Relaxed structures: amorphous SiO2/HfO2 with an oxide layer of 75% Zr and 25% Te

Each slab has the added oxide between SiO2 below and HfO2 above. Learned potentials melted, quenched and relaxed it. DFT then relaxed only its middle, for up to 12 steps.

A slab (Hf24O112Si24Te2Zr6), relaxed in r2SCAN:
168
Lattice="10.5 0 0 0 10.5 0 0 0 29" pbc="T T F"
O 6.755 5.609 5.112
O 3.919 6.022 5.103
O 9.316 6.219 5.12
O 10.026 8.776 5.119
O 8.464 3.611 5.287
O 1.366 6.71 5.285
O 8.96 0.891 5.501
Si 8.218 5.173 5.686
Si 10.4 7.28 5.687
O 2.693 2.35 5.799
Si 5.292 5.45 5.786
O 5.055 3.831 5.853
O 0.951 0.298 5.967
Si 9.948 10.167 5.969
Si 2.692 6.386 6.137
Si 8.991 2.382 6.206
O 4.995 1.237 6.494
Si 4.161 2.634 6.471
O 0.071 2.704 6.478
Si 1.38 1.749 6.565
O 3.12 7.67 7.031
O 5.299 9.043 7.105
O 2.547 5.173 7.23
O 5.401 6.365 7.153
O 8.339 5.241 7.305
O 10.437 7.407 7.318
O 9.418 9.768 7.467
Si 5.199 0.071 7.62
O 8.08 2.36 7.56
Si 4.609 7.704 7.688
O 3.86 3.095 7.993
O 1.715 1.569 8.128
O 6.625 0.3 8.328
Si 9.597 8.398 8.317
O 3.906 0.121 8.598
Si 3.162 4.442 8.558
O 8.208 7.57 8.586
Si 8.342 5.941 8.746
Si 7.635 1.468 8.833
Si 2.677 0.994 9.306
O 4.372 5.181 9.316
O 4.889 7.674 9.274
O 9.561 5.277 9.545
O 6.928 5.725 9.571
O 8.792 0.707 9.725
O 2.041 4.269 9.684
O 10.345 8.411 9.747
O 6.994 2.591 9.795
Si 5.425 6.237 9.901
O 1.93 10.267 10.166
O 2.88 2.133 10.411
Si 9.688 4.986 11.15
Si 2.063 3.453 11.186
Si 8.889 0.484 11.34
Si 9.947 8.142 11.315
Te 2.563 8.874 11.28
Si 7.26 2.923 11.366
O 0.511 4.158 11.536
O 5.188 6.438 11.479
O 8.419 4.059 11.595
O 9.565 6.596 11.688
O 8.857 9.342 11.66
O 10.261 1.045 11.946
O 5.86 3.451 11.921
O 7.73 1.448 11.972
O 0.877 8.447 12.08
O 3.023 4.34 12.227
O 1.918 2.276 12.601
Zr 4.922 4.953 12.749
O 3.119 9.77 12.764
Si 0.62 1.513 13.232
O 6.465 5.64 13.878
O 6.555 0.197 14.133
O 0.16 2.782 14.143
O 0.845 0.209 14.189
Te 7.015 8.833 14.245
O 6.766 3.025 14.383
Zr 2.292 3.627 14.394
O 3.907 4.978 14.653
O 8.777 9.079 14.723
O 3.728 7.861 14.827
Hf 2.497 9.409 14.822
Si 7.085 4.564 14.928
Si 7.049 1.529 15.005
O 8.649 4.655 15.217
O 8.645 1.408 15.339
O 2.828 2.055 15.38
O 1.174 4.455 15.824
O 0.945 8.671 15.823
O 6.383 8.183 15.901
Hf 9.871 3.289 15.993
Zr 4.643 6.499 15.954
Hf 9.95 10.23 15.995
O 6.183 1.453 16.328
O 6.244 4.977 16.266
O 0.32 1.512 16.533
O 3.039 10.064 16.598
Hf 2.206 1.346 17.199
O 3.087 6.5 17.347
O 8.645 9.826 17.501
O 8.128 3.217 17.696
O 2.759 3.2 17.865
O 0.076 3.666 17.881
O 8.166 6.638 17.944
O 0.479 6.697 17.927
O 5.606 6.792 17.875
Zr 1.648 8.336 17.907
O 0.716 10.133 17.926
Zr 1.665 4.938 18.065
O 5.958 10.126 18.14
Zr 6.783 1.602 18.189
Hf 7.123 8.411 18.175
O 5.587 3.294 18.269
Hf 6.981 4.958 18.266
O 3.257 1.095 19.02
O 3.27 8.483 19.166
O 8.416 1.307 19.423
Hf 9.766 10.208 19.417
Hf 4.071 3.042 19.456
Hf 9.543 3.095 19.471
O 3.209 4.975 19.55
Hf 9.596 6.649 19.458
Hf 4.353 6.661 19.456
Hf 4.523 10.092 19.498
O 8.472 4.86 19.703
O 8.489 8.497 19.669
O 0.537 8.423 19.831
O 0.388 1.488 19.923
O 0.533 4.997 19.918
O 5.797 5.2 19.926
O 5.76 8.338 19.923
O 5.591 1.432 19.959
O 4.565 3.2 21.563
O 9.814 3.205 21.562
O 4.567 6.705 21.566
O 9.818 6.698 21.564
O 4.561 10.199 21.563
O 9.811 10.204 21.561
O 1.84 3.2 21.759
O 7.089 3.201 21.757
O 1.845 6.699 21.757
O 7.092 6.698 21.759
O 1.836 10.199 21.756
O 7.085 10.2 21.76
Hf 0.722 1.45 22.044
Hf 5.971 1.451 22.047
Hf 5.975 4.949 22.047
Hf 0.724 4.951 22.047
Hf 0.725 8.448 22.043
Hf 5.973 8.448 22.048
Hf 3.307 3.197 23.147
Hf 8.559 3.2 23.146
Hf 3.31 6.699 23.148
Hf 8.561 6.699 23.147
Hf 3.307 10.198 23.145
Hf 8.556 10.2 23.145
O 4.598 1.449 23.515
O 9.849 1.452 23.513
O 4.602 4.947 23.516
O 9.853 4.95 23.519
O 4.602 8.451 23.521
O 9.851 8.452 23.511
O 2.158 1.447 23.573
O 7.408 1.452 23.574
O 2.161 4.95 23.577
O 7.412 4.949 23.576
O 2.16 8.448 23.573
O 7.411 8.448 23.574

A slab (Hf24O112Si24Te2Zr6), relaxed in r2SCAN:
168
Lattice="10.5 0 0 0 10.5 0 0 0 29" pbc="T T F"
O 10.09 9.16 5.002
O 9.346 1.275 5.086
O 10.116 6.56 5.071
O 9.196 4.045 5.218
O 2.081 8.043 5.311
Si 0.441 7.893 5.583
O 7.469 5.895 5.752
Si 9.2 10.285 5.778
Si 9.087 5.543 5.863
O 4.703 9.292 5.902
O 7.614 9.796 5.874
Si 9.341 2.633 6.007
O 5.853 1.203 6.068
O 4.55 5.86 6.058
Si 3.198 8.731 6.383
Si 6.062 10.117 6.413
O 5.995 3.833 6.529
Si 6.083 5.442 6.525
O 0.166 2.857 6.909
Si 6.465 2.39 7.011
O 8.076 2.392 6.986
O 2.293 9.936 6.978
O 0.282 7.858 7.225
O 10.027 10.475 7.183
O 1.754 5.787 7.326
Si 3.392 6.002 7.26
O 9.614 5.577 7.439
O 3.493 7.612 7.536
Si 1.002 10.329 7.877
O 6.267 6.156 7.968
Si 0.398 6.431 8.035
O 6.15 9.936 8.03
O 3.784 1.747 8.162
O 3.85 4.76 8.229
O 1.461 1.271 8.459
O 6.029 2.026 8.529
Si 0.568 2.601 8.451
Si 5.084 0.776 8.739
Si 3.306 3.26 8.758
O 1.728 3.634 8.825
O 0.919 9.426 9.224
O 9.849 2.602 9.478
Si 6.046 6.193 9.581
O 0.629 6.512 9.603
O 4.785 7.199 9.883
O 4.852 0.357 10.265
O 3.697 3.098 10.303
O 5.715 4.738 10.252
O 7.293 6.709 10.501
Si 0.611 9.751 10.774
O 9.951 0.359 10.924
Si 9.541 1.924 10.919
O 7.941 1.915 11.053
Si 1.011 6.892 11.147
Si 4.812 3.798 11.188
O 2.655 7.061 11.411
Si 4.255 7.443 11.399
O 0.279 8.311 11.462
O 1.864 10.29 11.606
Si 4.924 0.052 11.849
O 5.637 2.626 11.876
O 4.416 8.992 11.947
O 10.171 2.849 12.084
O 0.319 5.787 12.07
Si 7.07 6.7 12.152
Si 7.001 1.929 12.349
O 5.393 6.685 12.311
O 3.985 4.533 12.391
O 6.458 0.307 12.471
O 7.604 8.054 12.828
O 7.771 5.399 12.85
O 3.983 0.745 12.97
Zr 9.748 4.489 13.112
Zr 2.498 10 13.437
O 7.627 2.688 13.585
Te 3.348 3.98 14.097
O 2.842 8.208 14.292
Zr 7.096 9.357 14.266
O 0.918 4.574 14.437
O 1.403 0.468 14.689
O 3.685 5.713 14.718
O 5.006 3.274 14.751
O 5.456 7.891 14.889
O 8.59 10.483 14.889
Si 3.939 7.312 15.042
Zr 6.994 4.104 15.117
O 8.976 4.462 15.068
O 6.03 0.325 15.313
Hf 0.113 4.559 16.208
O 7.473 8.649 16.189
Hf 4.888 1.631 16.341
O 6.433 5.633 16.254
O 7.061 2.578 16.384
O 2.963 2.593 16.457
Hf 7.773 0.478 16.643
Zr 1.643 1.022 16.575
O 3.537 0.094 16.694
O 0.075 2.553 16.653
O 10.082 6.443 16.677
O 3.866 7.359 16.674
Hf 6.125 7.487 16.976
O 5.036 3.326 17.802
O 6.01 0.857 17.881
Te 9.571 7.835 17.876
O 1.4 9.871 17.924
O 1.241 4.476 18.113
Hf 3.177 8.73 18.088
O 8.531 9.802 18.122
O 8.655 4.24 18.221
O 8.566 1.718 18.256
O 7.826 7.028 18.383
O 5.172 8.813 18.369
O 1.559 1.872 18.624
Hf 6.858 2.934 18.628
Hf 3.218 3.159 18.638
Hf 10.223 2.894 18.741
O 2.353 7.181 18.975
O 10.123 6.792 19.454
O 3.908 1.649 19.606
Hf 5.251 0.093 19.742
Hf 8.458 5.503 19.784
Hf 1.46 5.69 19.798
Zr 1.324 0.216 19.873
Hf 8.477 0.306 19.887
O 3.226 9.636 20.044
O 6.79 1.588 20.118
O 6.875 4.341 20.136
O 10.181 1.548 20.202
O 3.003 4.391 20.174
O 10.207 4.359 20.281
O 10.249 9.53 20.28
O 6.878 9.531 20.356
O 1.505 0.23 21.94
O 5.017 0.225 21.944
O 8.517 0.23 21.942
O 1.5 5.478 21.937
O 5.016 5.475 21.939
O 8.504 5.48 21.94
O 5.009 2.949 22.128
O 1.506 2.954 22.131
O 8.506 2.953 22.133
O 1.511 8.205 22.127
O 5.014 8.202 22.132
O 8.512 8.203 22.137
Hf 3.257 4.068 22.418
Hf 6.758 4.072 22.423
Hf 10.255 4.073 22.421
Hf 3.262 9.321 22.424
Hf 6.764 9.32 22.426
Hf 10.262 9.325 22.424
Hf 1.506 1.488 23.522
Hf 5.01 1.487 23.523
Hf 8.509 1.487 23.523
Hf 1.508 6.738 23.517
Hf 5.011 6.734 23.52
Hf 8.511 6.735 23.524
O 3.259 0.196 23.891
O 6.765 0.197 23.895
O 10.262 0.196 23.898
O 3.258 2.637 23.948
O 3.258 5.445 23.883
O 6.76 5.445 23.896
O 10.255 5.446 23.893
O 3.259 7.885 23.949
O 6.755 2.638 23.952
O 10.256 2.639 23.95
O 6.759 7.887 23.954
O 10.264 7.888 23.95

A slab (Hf24O112Si24Te2Zr6), relaxed in r2SCAN:
168
Lattice="10.5 0 0 0 10.5 0 0 0 29" pbc="T T F"
O 8.869 8.301 5.073
O 10.175 5.834 5.194
O 0.759 0.532 5.33
O 6.502 7.397 5.32
O 6.655 10.052 5.323
O 0.396 3.266 5.376
O 6.299 2.237 5.46
O 8.28 4 5.474
O 0.887 8.255 5.635
Si 7.415 8.677 5.717
Si 10.03 7.358 5.761
Si 9.808 4.388 5.869
O 5.803 4.938 5.872
Si 6.811 3.659 6.066
Si 0.844 1.93 6.181
Si 6.358 0.833 6.304
Si 0.954 9.727 6.316
Si 6.037 6.415 6.515
O 2.39 1.992 6.744
O 4.859 0.7 7.02
O 2.43 9.941 6.984
O 7.738 0.859 7.203
O 4.779 7.23 7.157
O 9.678 7.114 7.324
O 10.159 9.803 7.338
O 10.222 1.77 7.381
O 7.6 8.695 7.36
Si 3.263 0.778 7.455
O 9.866 4.404 7.484
O 6.827 3.411 7.663
O 7.197 6.24 7.674
Si 9.21 0.554 7.85
Si 8.287 7.394 8.092
O 2.878 5.903 8.225
O 4.265 3.652 8.482
Si 3.914 7.117 8.5
O 3.05 8.422 8.836
O 1.597 3.724 8.854
Si 5.825 3.466 8.954
Si 0.025 4.152 8.97
Si 2.993 4.492 9.025
O 3.174 0.608 9.07
O 9.011 0.513 9.44
O 8.536 7.589 9.626
O 9.756 2.99 9.785
O 4.864 6.931 9.818
Si 2.854 9.683 9.827
O 5.972 2.146 9.88
O 6.119 4.693 9.987
O 0.02 5.395 10.036
O 1.324 9.7 10.371
Si 9.313 1.658 10.541
O 3.485 4.845 10.543
Si 4.955 5.579 10.715
O 3.809 9.452 11.076
Si 8.523 7.856 11.217
Si 6.423 1.875 11.425
O 8.047 1.996 11.463
O 9.549 9.07 11.518
O 10.4 1.035 11.594
Si 0.005 5.71 11.646
O 7.003 8.136 11.613
Si 0.378 9.959 11.647
O 6.011 0.399 11.847
O 9.128 6.53 11.938
O 1.311 6.592 12.126
Zr 5.375 9.071 12.188
O 5.215 5.844 12.27
O 5.928 2.96 12.536
O 0.056 4.408 12.636
O 1.131 9.666 13.079
O 3.203 3.761 13.191
Zr 4.995 4.311 13.597
O 3.899 8.352 13.62
Zr 1.954 7.722 13.684
O 1.121 2.189 13.804
Te 9.742 2.347 14.024
O 8.453 8.652 14.001
Zr 1.593 4.401 14.058
O 5.99 9.513 14.139
O 2.799 6.033 14.544
O 0.188 7.059 14.588
O 3.549 0.499 14.751
Si 9.248 7.576 14.975
Zr 1.457 0.336 15.064
O 9.874 0.752 15.073
O 8.15 6.397 15.219
Te 7.5 9.816 15.255
O 10.11 3.555 15.42
O 5.494 5.972 15.36
Hf 4.304 9.293 15.438
O 4.766 3.474 15.522
O 2.174 8.964 15.571
O 2.134 4.102 16.042
Si 6.812 6.549 16.121
O 5.621 0.272 16.315
Hf 4.126 1.78 16.316
O 6.497 8.253 16.309
O 9.213 8.598 16.283
O 2.035 1.634 16.424
Zr 3.677 5.358 16.394
Hf 0.64 3.271 17.349
O 7.077 5.89 17.546
O 3.244 6.917 17.525
O 4.065 9.377 17.567
O 7.806 0.046 17.826
O 0.725 10.324 17.846
O 0.522 5.073 17.915
O 4.279 1.825 18.245
O 4.27 4.608 18.188
Hf 9.466 9.259 18.186
Hf 6.044 9.402 18.34
Hf 2.251 8.927 18.374
O 0.378 7.855 18.476
O 9.641 2.208 18.554
O 1.74 2.68 18.906
O 7.987 8.179 18.954
O 5.593 7.668 19.253
Hf 7.874 1.36 19.422
O 6.549 2.775 19.356
Hf 4.054 6.38 19.447
Hf 0.795 1.116 19.516
Hf 4.667 3.176 19.535
Hf 0.774 6.178 19.504
Hf 7.473 6.341 19.462
O 2.488 7.634 19.843
O 6.21 0.02 19.914
O 2.3 10.317 19.901
O 9.334 5.578 19.967
O 9.482 10.472 19.968
O 2.484 5.094 20.061
O 5.801 5.178 20.064
O 0.691 1.234 21.625
O 4.195 1.229 21.625
O 7.699 1.233 21.629
O 0.695 6.484 21.637
O 4.197 6.479 21.634
O 7.702 6.482 21.633
O 0.698 3.957 21.833
O 4.194 3.953 21.823
O 7.7 3.956 21.828
O 0.699 9.204 21.825
O 4.2 9.202 21.819
O 7.703 9.204 21.823
Hf 2.448 5.071 22.121
Hf 5.947 5.07 22.114
Hf 9.449 5.073 22.122
Hf 2.449 10.319 22.105
Hf 5.951 10.32 22.108
Hf 9.45 10.323 22.111
Hf 0.696 2.481 23.215
Hf 4.195 2.481 23.21
Hf 7.697 2.484 23.215
Hf 0.7 7.738 23.22
Hf 4.201 7.735 23.215
Hf 7.702 7.736 23.216
O 2.445 1.188 23.576
O 5.946 1.189 23.581
O 9.447 1.191 23.586
O 2.449 3.63 23.648
O 5.944 3.63 23.638
O 9.446 3.632 23.648
O 2.449 6.442 23.591
O 5.952 6.44 23.586
O 9.449 6.443 23.595
O 2.452 8.885 23.639
O 5.95 8.882 23.637
O 9.45 8.887 23.643

A slab (Hf24O112Si24Te2Zr6), relaxed in r2SCAN:
168
Lattice="10.5 0 0 0 10.5 0 0 0 29" pbc="T T F"
O 4.819 0.511 5.023
O 2.461 5.691 5.186
O 5.513 8.206 5.175
O 7.657 6.452 5.328
O 1.726 8.403 5.29
O 7.354 10.024 5.291
O 10.147 10.12 5.263
O 2.208 0.648 5.351
O 3.628 3.132 5.377
O 5.112 5.533 5.364
O 10.402 6.494 5.557
Si 5.764 9.775 5.618
Si 3.611 1.467 5.699
Si 3.704 4.766 5.789
Si 6.106 6.777 5.767
Si 1.471 6.856 5.824
Si 1.202 9.896 5.769
Si 8.765 9.824 6.107
Si 8.962 6.721 6.299
O 8.879 8.307 6.704
O 5.441 9.821 7.225
O 8.666 0.412 7.297
O 3.866 1.414 7.3
O 8.414 3.063 7.445
O 3.632 4.993 7.41
O 1.766 6.825 7.433
O 6.324 6.992 7.372
O 1.096 9.805 7.374
O 8.94 5.704 7.578
Si 5.03 0.634 8.117
Si 7.987 1.631 8.094
O 6.371 1.542 8.167
Si 3.048 6.274 8.255
Si 8.961 4.293 8.375
O 4.09 7.516 8.453
O 0.04 3.918 8.736
Si 5.648 7.176 8.812
Si 1.124 10.483 8.838
O 1.074 1.611 9.037
O 2.467 9.935 9.501
O 8.357 1.421 9.637
O 5.752 5.715 9.567
O 10.408 9.791 9.633
O 4.832 0.275 9.661
O 8.112 4.478 9.732
O 2.789 5.694 9.732
O 6.393 8.242 9.757
Si 0.559 2.904 9.922
Si 6.858 5.085 10.573
Si 3.546 10.443 10.573
O 1.388 3.908 10.867
O 10.14 2.268 11.133
Si 10.216 9.282 11.148
O 3.066 1.36 11.211
Si 8.8 1.379 11.164
Si 2.541 5.002 11.168
O 9.428 7.896 11.224
Zr 7.458 8.176 11.438
O 6.28 3.887 11.454
O 7.289 6.231 11.627
O 3.796 9.259 11.63
O 9.034 10.337 11.692
O 3.613 3.97 11.857
O 1.05 9.281 12.026
O 7.725 1.899 12.219
O 2.341 6.284 12.174
Si 3.594 2.406 12.329
O 5.11 1.979 12.717
Si 6.481 2.835 12.652
Zr 2.553 8.194 12.764
O 6.622 8.551 13.145
O 2.653 2.135 13.604
O 6.786 3.431 14.118
O 4.039 8.575 14.254
O 4.702 5.802 14.428
Te 8.914 5.072 14.54
Zr 5.896 7.366 14.562
O 1.445 8.463 14.612
O 0.196 5.931 14.794
O 7.749 6.495 14.89
Te 10.027 0.535 15.074
O 8.443 1.425 15.21
Si 2.347 2 15.184
O 0.682 2.045 15.304
Si 0.955 7.18 15.524
O 2.777 0.507 15.733
O 2.874 3.389 15.852
Zr 6.953 2.63 16.034
Zr 3.291 9.026 16.009
O 8.666 4.137 16.108
Zr 3.865 5.113 16.063
O 2.479 6.85 16.11
O 5.191 7.777 16.424
O 5.845 1.047 16.474
O 5.566 4.111 16.595
O 0 7.713 16.679
O 10.12 0.031 16.841
O 4.057 9.493 17.966
O 4.194 5.731 18.123
O 6.973 2.543 18.265
Hf 5.467 0.64 18.397
O 1.612 2.38 18.42
O 9.621 2.428 18.402
O 1.537 5.734 18.417
O 1.373 9.328 18.431
O 6.673 9.325 18.39
O 4.406 2.404 18.46
O 9.558 5.744 18.479
O 6.725 5.94 18.466
Hf 5.512 7.598 18.47
Hf 0.36 0.758 18.584
Hf 0.32 7.416 18.601
Hf 5.526 4.125 18.7
Hf 0.212 4.087 18.841
O 9.218 7.867 19.728
O 9.264 0.397 19.783
Hf 2.839 9.379 19.837
Hf 2.983 2.338 19.912
Hf 8.184 2.35 19.875
Hf 2.916 5.847 19.881
Hf 8.126 5.885 19.902
O 4.032 7.642 19.856
O 4.027 0.515 20.008
Hf 7.914 9.386 19.97
O 4.056 4.175 20.171
O 1.513 0.619 20.349
O 6.745 0.706 20.27
O 6.805 4.104 20.344
O 9.291 4.081 20.285
O 1.53 7.55 20.349
O 1.528 4.095 20.393
O 6.743 7.619 20.382
O 2.667 2.36 22.013
O 7.92 2.361 22.03
O 2.663 5.859 22.012
O 7.915 5.864 22.03
O 2.669 9.373 22.014
O 7.924 9.37 22.031
O 0.138 2.361 22.217
O 5.394 2.363 22.223
O 0.135 5.86 22.213
O 5.389 5.864 22.216
O 0.141 9.362 22.218
O 5.395 9.365 22.222
Hf 1.255 0.613 22.499
Hf 6.509 0.614 22.516
Hf 1.251 4.111 22.496
Hf 6.505 4.113 22.512
Hf 1.25 7.611 22.495
Hf 6.504 7.614 22.513
Hf 3.914 2.362 23.603
Hf 9.172 2.358 23.613
Hf 3.913 5.862 23.601
Hf 9.169 5.859 23.612
Hf 3.917 9.366 23.601
Hf 9.174 9.361 23.613
O 2.624 0.617 23.974
O 5.064 0.613 24.035
O 7.878 0.613 23.992
O 10.321 0.61 24.034
O 2.62 4.114 23.97
O 5.06 4.115 24.031
O 7.874 4.112 23.986
O 10.317 4.109 24.031
O 2.621 7.615 23.964
O 5.059 7.613 24.032
O 7.874 7.613 23.987
O 10.317 7.607 24.029

A slab (Hf24O112Si24Te2Zr6), relaxed in r2SCAN:
168
Lattice="10.5 0 0 0 10.5 0 0 0 29" pbc="T T F"
O 3.032 5.545 5.004
O 1.016 7.548 5.038
O 3.666 2.724 5.081
O 10.329 9.98 5.229
O 8.821 7.913 5.305
O 6.169 8.656 5.429
O 4.324 0.111 5.465
O 1.853 0.997 5.612
O 9.912 2.078 5.725
O 6.963 6.157 5.669
Si 2.386 6.914 5.686
O 3.54 8.05 5.667
Si 10.304 8.427 5.707
Si 3.625 4.202 5.77
Si 3.38 1.358 5.932
Si 0.332 0.782 6.048
Si 7.364 7.682 5.973
Si 4.714 9.126 6.01
O 5.187 4.408 6.138
O 7.902 3.769 6.157
O 10.488 4.592 6.449
Si 6.7 4.818 6.515
Si 9.413 3.357 6.593
O 2.556 3.998 6.994
O 1.871 6.428 7.17
O 10.494 8.426 7.338
Si 1.29 4.928 7.406
O 3.558 1.579 7.539
O 7.48 7.823 7.572
O 4.841 9.188 7.611
O 0.295 0.471 7.651
O 6.757 5.049 8.126
O 9.469 2.91 8.153
Si 10.331 9.633 8.427
Si 4.357 2.023 8.848
O 4.723 3.605 8.754
O 5.573 0.933 8.907
O 0.802 4.665 8.924
O 8.799 9.711 8.894
Si 7.824 8.424 8.993
Si 5.253 9.837 9.114
Si 10.368 3.387 9.407
Si 5.846 4.613 9.396
O 6.496 8.986 9.647
O 0.736 9.252 9.679
O 0.856 2.217 9.878
O 8.423 7.211 9.853
O 3.421 1.788 10.127
O 4.978 5.737 10.162
O 6.821 3.921 10.488
O 2.335 7.336 10.472
O 9.454 3.787 10.645
O 4.427 9.807 10.558
Si 2.122 2.358 10.883
Si 1.104 8.27 10.9
Zr 3.21 5.697 11.093
O 2.381 3.914 11.215
Si 8.847 7.047 11.402
O 10.464 7.206 11.411
Si 8.109 4.107 11.464
O 8.299 5.64 11.958
O 1.311 9.288 12.128
Si 4.866 10.312 12.077
O 5.466 1.305 12.227
O 1.814 1.453 12.174
O 8.22 8.19 12.32
O 7.907 3.195 12.762
O 5.962 9.354 12.845
Si 1.999 0.026 12.912
O 3.173 6.107 12.965
O 3.565 10.179 13.015
Zr 6.346 2.378 13.677
Te 7.085 8.332 13.95
O 5.211 3.86 14.268
O 1.341 0.114 14.365
O 8.518 9.515 14.402
Si 2.777 6.404 14.501
Te 10.468 8.035 14.483
O 1.883 7.756 14.569
O 9.48 6.483 15.001
O 6.944 1.226 15.12
O 1.716 5.342 15.14
O 4.128 6.412 15.341
Zr 5.171 4.83 15.992
O 6.674 9 15.967
Hf 8.075 0.05 16.185
O 0.025 8.775 16.227
O 3.1 3.5 16.288
O 0.09 3.766 16.282
O 7.003 3.787 16.317
O 6.733 6.297 16.345
O 9.961 0.897 16.361
Si 1.651 4.292 16.352
Zr 8.479 5.272 16.379
Zr 1.479 10.492 16.359
O 3.037 9.417 16.637
Hf 9.976 2.381 17.712
O 8.039 1.473 17.82
O 1.561 1.724 17.793
O 8.932 6.601 17.818
Hf 6.481 7.952 17.757
O 4.691 6.962 17.942
O 1.749 4.585 17.985
O 8.339 9.338 18.041
O 4.982 1.812 18.122
O 5.009 4.34 18.084
O 8.624 4.03 18.179
O 1.463 7.192 18.18
O 5.13 9.408 18.29
O 1.173 9.693 18.297
Zr 3.288 2.988 18.424
Hf 6.68 2.98 18.429
Hf 3.21 8.352 18.362
Hf 10.202 8.213 18.47
O 6.809 6.73 19.424
O 10.09 1.51 19.541
Hf 8.306 0.225 19.69
Hf 5.009 0.356 19.669
Hf 1.393 0.523 19.747
Hf 8.631 5.507 19.691
Hf 1.48 5.741 19.695
Hf 4.961 5.75 19.655
O 3.148 1.547 19.864
O 6.73 1.571 19.934
O 3.244 6.815 19.975
O 10.186 6.864 19.979
O 3.251 4.262 20.076
O 6.744 4.267 20.071
O 10.316 4.356 20.146
O 10.072 9.512 20.146
O 3.167 9.56 20.054
O 6.732 9.56 20.207
O 1.462 0.189 21.791
O 4.969 0.191 21.786
O 8.472 0.185 21.795
O 1.458 5.436 21.792
O 4.967 5.436 21.788
O 8.464 5.435 21.791
O 1.462 2.912 21.98
O 4.965 2.914 21.981
O 8.463 2.907 21.981
O 1.466 8.164 21.983
O 4.97 8.166 21.971
O 8.472 8.161 21.983
Hf 3.213 4.032 22.273
Hf 6.716 4.032 22.275
Hf 10.212 4.03 22.273
Hf 3.219 9.283 22.27
Hf 6.723 9.283 22.27
Hf 10.219 9.284 22.281
Hf 1.465 1.447 23.372
Hf 4.966 1.448 23.37
Hf 8.465 1.447 23.376
Hf 1.463 6.698 23.372
Hf 4.966 6.701 23.365
Hf 8.465 6.696 23.373
O 3.221 0.159 23.737
O 6.717 0.16 23.739
O 3.214 5.411 23.738
O 6.717 5.41 23.744
O 10.213 5.407 23.744
O 10.22 0.158 23.752
O 3.214 2.6 23.8
O 6.714 2.601 23.805
O 10.213 2.599 23.801
O 10.216 7.848 23.808
O 3.22 7.85 23.794
O 6.714 7.851 23.795
